Relaxed structures: P213 CoSi(100) on R-3m RbLaS2(10-14)

2 cells of CoSi(100) on 1 of RbLaS2(10-14), with [010] along [1-210]; the film is strained by +3.8% and −1.8% in the plane and −0.5% along its normal. The learned potential PET-MAD placed the film on the substrate, for up to three pairs of terminations. DFT then relaxed up to 6 Å on each side of the interface, with the rest of the substrate held and the rest of the film rigid, and the same atoms of each slab alone.

The interface (24 Co, 6 La, 6 Rb, 12 S and 24 Si atoms), relaxed in r2SCAN+rVV10:
72
Lattice="4.2953 0 0 0 9.0807 0 0 0 43.2" pbc="T T F"
S 0.002 1.538 6.816
Rb 2.152 7.984 6.832
La 2.146 3.347 7.114
S 0.001 5.352 7.162
S 2.147 3.536 9.903
La 4.293 5.535 10.031
Rb 0.001 0.945 10.064
S 2.145 7.466 10.236
S 0 5.57 12.954
Rb 2.148 2.986 13.159
La 2.148 7.526 13.159
S 0 0.402 13.364
S 2.148 7.601 16.07
La 0 0.477 16.275
Rb 0 5.017 16.275
S 2.148 2.433 16.48
S 4.292 0.55 19.139
Rb 2.145 7.01 19.305
La 2.143 2.503 19.408
S 4.291 4.433 19.612
S 2.126 2.458 22.349
Rb 4.273 9.061 22.278
S 2.134 6.448 22.43
La 4.293 4.574 22.55
Co 2.046 1.961 24.688
Co 2.051 6.409 24.738
Si 4.202 2.666 24.993
Si 4.208 7.212 24.97
Si 2.123 8.693 25.433
Si 2.126 4.152 25.508
Co 4.254 0.449 25.697
Co 4.251 4.984 25.724
Si 2.955 1.797 26.992
Co 0.889 2.708 26.977
Si 2.959 6.353 26.995
Co 0.89 7.259 26.967
Si 0.841 0.375 27.803
Si 0.842 4.918 27.819
Co 3.018 8.561 27.844
Co 3.019 4.011 27.854
Co 2.13 1.755 29.128
Co 2.131 6.301 29.127
Si 0.018 2.652 29.177
Si 0.018 7.199 29.173
Co 4.276 0.453 30.033
Si 2.171 4.084 29.982
Co 4.276 4.993 30.033
Si 2.171 8.624 29.982
Si 2.986 1.81 31.345
Co 0.881 2.722 31.292
Si 2.986 6.35 31.345
Co 0.881 7.262 31.292
Si 0.842 0.375 32.15
Co 3.03 4.013 32.194
Si 0.842 4.915 32.15
Co 3.03 8.553 32.194
Co 2.125 1.737 33.435
Co 2.125 6.277 33.435
Si 0.009 2.642 33.522
Si 0.009 7.183 33.522
Co 4.283 0.453 34.311
Si 2.163 4.079 34.314
Co 4.283 4.994 34.311
Si 2.163 8.62 34.314
Co 0.881 2.665 35.592
Co 0.881 7.206 35.592
Si 2.996 1.782 35.849
Si 2.996 6.322 35.849
Si 0.908 0.343 36.439
Co 3.041 4.058 36.376
Si 0.908 4.883 36.439
Co 3.041 8.598 36.376

The slab of R-3m RbLaS2(10-14) alone (6 La, 6 Rb and 12 S atoms), relaxed in r2SCAN+rVV10:
24
Lattice="4.2953 0 0 0 9.0807 0 0 0 28.8" pbc="T T F"
S 0.002 1.538 6.503
Rb 2.152 7.984 6.52
La 2.146 3.347 6.802
S 0.001 5.352 6.85
S 2.147 3.536 9.591
La 4.293 5.535 9.719
Rb 0.001 0.945 9.752
S 2.145 7.466 9.924
S 0 5.57 12.642
Rb 2.148 2.986 12.847
La 2.148 7.526 12.847
S 0 0.402 13.051
S 2.148 7.601 15.758
La 0 0.477 15.963
Rb 0 5.017 15.963
S 2.148 2.433 16.167
S 0.001 0.538 18.891
La 2.149 2.469 19.095
Rb 2.15 7.059 19.058
S 0.001 4.46 19.227
S 2.149 2.655 21.979
La 0.001 4.647 22.019
Rb 0.002 0.024 22.318
S 2.149 6.469 22.314

The strained slab of P213 CoSi(100) alone (24 Co and 24 Si atoms), relaxed in r2SCAN+rVV10:
48
Lattice="4.2953 0 0 0 9.0807 0 0 0 25.6" pbc="T T F"
Si 4.218 2.648 7.034
Si 4.218 7.189 7.034
Co 2.084 1.81 7.072
Co 2.084 6.351 7.072
Si 2.135 4.084 7.589
Si 2.135 8.624 7.589
Co 4.25 0.421 7.836
Co 4.25 4.962 7.836
Si 2.975 1.833 9.146
Co 0.856 2.745 9.121
Si 2.975 6.373 9.146
Co 0.856 7.286 9.121
Si 0.837 0.401 9.932
Si 0.837 4.941 9.932
Co 3.015 4.036 9.994
Co 3.015 8.576 9.994
Co 2.122 1.775 11.266
Si 0.012 2.678 11.316
Co 2.121 6.315 11.266
Si 0.012 7.218 11.316
Si 2.162 4.105 12.121
Si 2.162 8.645 12.121
Co 4.268 0.474 12.173
Co 4.268 5.014 12.173
Co 0.873 2.743 13.432
Co 0.873 7.283 13.432
Si 2.978 1.831 13.485
Si 2.978 6.372 13.485
Si 0.833 0.396 14.29
Co 3.021 4.035 14.334
Si 0.833 4.936 14.29
Co 3.021 8.575 14.334
Co 2.117 1.758 15.575
Co 2.117 6.298 15.575
Si 0 2.664 15.662
Si 0 7.204 15.662
Co 4.274 0.475 16.451
Si 2.155 4.101 16.454
Co 4.274 5.015 16.451
Si 2.155 8.641 16.454
Co 0.873 2.687 17.731
Co 0.873 7.227 17.731
Si 2.987 1.804 17.988
Si 2.987 6.344 17.988
Co 3.033 4.08 18.515
Co 3.033 8.62 18.515
Si 0.9 0.364 18.578
Si 0.9 4.904 18.578
